Relaxed crystal structures

Mg3TeS2 (Imm2), relaxed in r2SCAN+rVV10:
{"group": "Imm2", "cell": {"a": 4.178, "b": 12.553, "c": 5.854}, "sites": [["Te", "2a", 0, 0, 0], ["S", "4d", 0, 0.3291, 0.0073], ["Mg", "2b", 0.5, 0, 0.3031], ["Mg", "4d", 0.5, 0.3176, 0.2323]]}

Mg2Cd3S5 (R3m), relaxed in r2SCAN+rVV10:
{"group": "R3m", "cell": {"a": 4.088, "c": 49.694}, "sites": [["Cd", "3a", 0, 0, 0], ["Cd", "3a", 0, 0, 0.7355], ["Cd", "3a", 0, 0, 0.2648], ["Mg", "3a", 0, 0, 0.1343], ["Mg", "3a", 0, 0, 0.8646], ["S", "3a", 0, 0, 0.051], ["S", "3a", 0, 0, 0.7866], ["S", "3a", 0, 0, 0.1834], ["S", "3a", 0, 0, 0.9137], ["S", "3a", 0, 0, 0.3158]]}

Mg2Al2Te2S3 (C2), relaxed in r2SCAN+rVV10:
{"group": "C2", "cell": {"a": 12.166, "b": 5.605, "c": 8.961, "beta": 129.53}, "sites": [["Mg", "4c", 0.4243, 0, 0.2184], ["Al", "4c", 0.8028, -0.0038, 0.4126], ["S", "2b", 0, 0.7742, 0.5], ["S", "4c", 0.8711, 0.2428, 0.66], ["Te", "4c", 0.308, 0.2571, 0.8847]]}

Mg2Cd3S5 (P3m1), relaxed in r2SCAN+rVV10:
{"group": "P3m1", "cell": {"a": 4.083, "c": 16.607}, "sites": [["Cd", "1a", 0, 0, 0], ["Cd", "1c", "2/3", "1/3", 0.2061], ["Cd", "1b", "1/3", "2/3", 0.7944], ["Mg", "1b", "1/3", "2/3", 0.4033], ["Mg", "1c", "2/3", "1/3", 0.594], ["S", "1a", 0, 0, 0.1525], ["S", "1c", "2/3", "1/3", 0.3591], ["S", "1b", "1/3", "2/3", 0.5501], ["S", "1c", "2/3", "1/3", 0.741], ["S", "1b", "1/3", "2/3", 0.9469]]}

Mg2Al2Te2S3 (Imm2), relaxed in r2SCAN+rVV10:
{"group": "Imm2", "cell": {"a": 4.074, "b": 19.437, "c": 5.906}, "sites": [["Al", "4d", 0, 0.0908, 0], ["Mg", "4d", 0.5, 0.2075, 0.4397], ["S", "2a", 0, 0, 0.2236], ["S", "4d", 0, 0.1938, 0.2041], ["Te", "4d", 0.5, 0.0961, 0.7231]]}

Mg2Cd3S5 (R3m), relaxed in r2SCAN:
{"group": "R3m", "cell": {"a": 4.104, "c": 49.86}, "sites": [["Cd", "3a", 0, 0, 0], ["Cd", "3a", 0, 0, 0.7355], ["Cd", "3a", 0, 0, 0.2647], ["Mg", "3a", 0, 0, 0.1344], ["Mg", "3a", 0, 0, 0.8646], ["S", "3a", 0, 0, 0.0511], ["S", "3a", 0, 0, 0.7866], ["S", "3a", 0, 0, 0.1834], ["S", "3a", 0, 0, 0.9137], ["S", "3a", 0, 0, 0.3158]]}
